Relaxed surfaces of AgHg7Mg8Te16 (P-4)

Miller indices refer to the conventional cell with roughly a = 9.2 Å, c = 13.1 Å. A slab's termination, or an adsorbate's site, needn't be the most stable one. Unless it was free, the lattice is the bulk crystal's, which may come from another functional.

A (100) slab (AgHg7Mg8Te16), relaxed in RPBE with the first 16 atoms held:
32
Lattice="9.3778 0 0 0 13.3903 0 0 0 21.5088" pbc="T T F"
Te 4.727 8.367 9.546
Te 0.057 1.633 9.585
Te 4.653 1.677 9.625
Mg 2.328 3.34 9.58
Hg 7.09 3.303 9.569
Te 9.348 8.382 9.627
Hg 2.359 10.088 9.64
Mg 7.03 10.05 9.6
Ag 0 0 11.927
Te 2.3 5.009 11.897
Mg 0 6.695 11.927
Hg 4.689 6.682 11.927
Te 7.036 11.758 11.871
Mg 4.689 13.374 11.927
Te 7.078 5.009 11.957
Te 2.342 11.758 11.984
Te 2.397 4.787 7.129
Te 7.011 4.816 7.074
Te 2.318 11.5 7.096
Te 7.084 11.468 7.131
Hg 0.022 6.15 7.815
Hg 4.713 12.835 7.817
Mg 4.697 6.147 7.869
Mg -0.001 12.832 7.891
Mg 7.074 2.766 13.607
Mg 2.37 9.517 13.624
Hg 7.068 9.529 13.649
Hg 2.377 2.749 13.701
Te 4.77 1.422 14.377
Te 9.371 1.432 14.406
Te 0.059 8.157 14.364
Te 4.685 8.174 14.416

A (100) slab (AgHg7Mg8Te16), relaxed in RPBE with the first 16 atoms held:
32
Lattice="9.3778 0 0 0 13.3903 0 0 0 21.5088" pbc="T T F"
Te 4.685 8.174 5.843
Te 4.77 1.422 5.882
Te 9.371 1.432 5.852
Te 0.059 8.157 5.894
Hg 2.377 2.749 6.557
Mg 2.37 9.517 6.635
Hg 7.068 9.529 6.61
Mg 7.074 2.766 6.652
Ag 0 0 8.332
Te 7.078 5.009 8.302
Mg 0 6.695 8.332
Hg 4.689 6.682 8.332
Te 2.342 11.758 8.275
Mg 4.689 13.374 8.332
Te 2.3 5.009 8.361
Te 7.036 11.758 8.388
Te 0.019 1.743 10.597
Te 4.646 1.723 10.609
Te 9.333 8.409 10.615
Te 4.699 8.432 10.69
Mg 2.323 3.423 10.78
Mg 7.023 10.124 10.765
Hg 2.298 10.229 10.772
Hg 7.034 3.466 10.857
Mg 9.36 12.989 12.346
Mg 4.683 6.271 12.426
Hg 0.029 6.246 12.486
Hg 4.716 12.939 12.462
Te 2.399 4.886 13.205
Te 7.095 11.596 13.182
Te 2.288 11.662 13.242
Te 6.994 4.957 13.294

A (100) slab with Cl added as an adsorbate (AgClHg7Mg8Te16), relaxed in RPBE with the first 16 atoms held:
33
Lattice="9.3778 0 0 0 13.3903 0 0 0 21.5088" pbc="T T F"
Te 4.685 8.174 5.843
Te 4.77 1.422 5.882
Te 9.371 1.432 5.852
Te 0.059 8.157 5.894
Hg 2.377 2.749 6.557
Mg 2.37 9.517 6.635
Hg 7.068 9.529 6.61
Mg 7.074 2.766 6.652
Ag 0 0 8.332
Te 7.078 5.009 8.302
Mg 0 6.695 8.332
Hg 4.689 6.682 8.332
Te 2.342 11.758 8.275
Mg 4.689 13.374 8.332
Te 2.3 5.009 8.361
Te 7.036 11.758 8.388
Te 4.653 1.718 10.607
Te 0.005 1.796 10.553
Te 9.35 8.394 10.629
Te 4.707 8.355 10.703
Mg 2.351 3.455 10.781
Mg 7.004 10.093 10.769
Hg 2.397 10.166 10.788
Hg 6.992 3.535 10.88
Mg 9.351 13.014 12.277
Hg 0.058 6.217 12.546
Hg 4.759 12.917 12.456
Te 2.416 4.895 13.186
Te 6.922 5.097 13.201
Mg 4.536 6.861 13.189
Te 7.123 11.598 13.162
Te 2.288 11.703 13.178
Cl 4.565 8.247 14.969
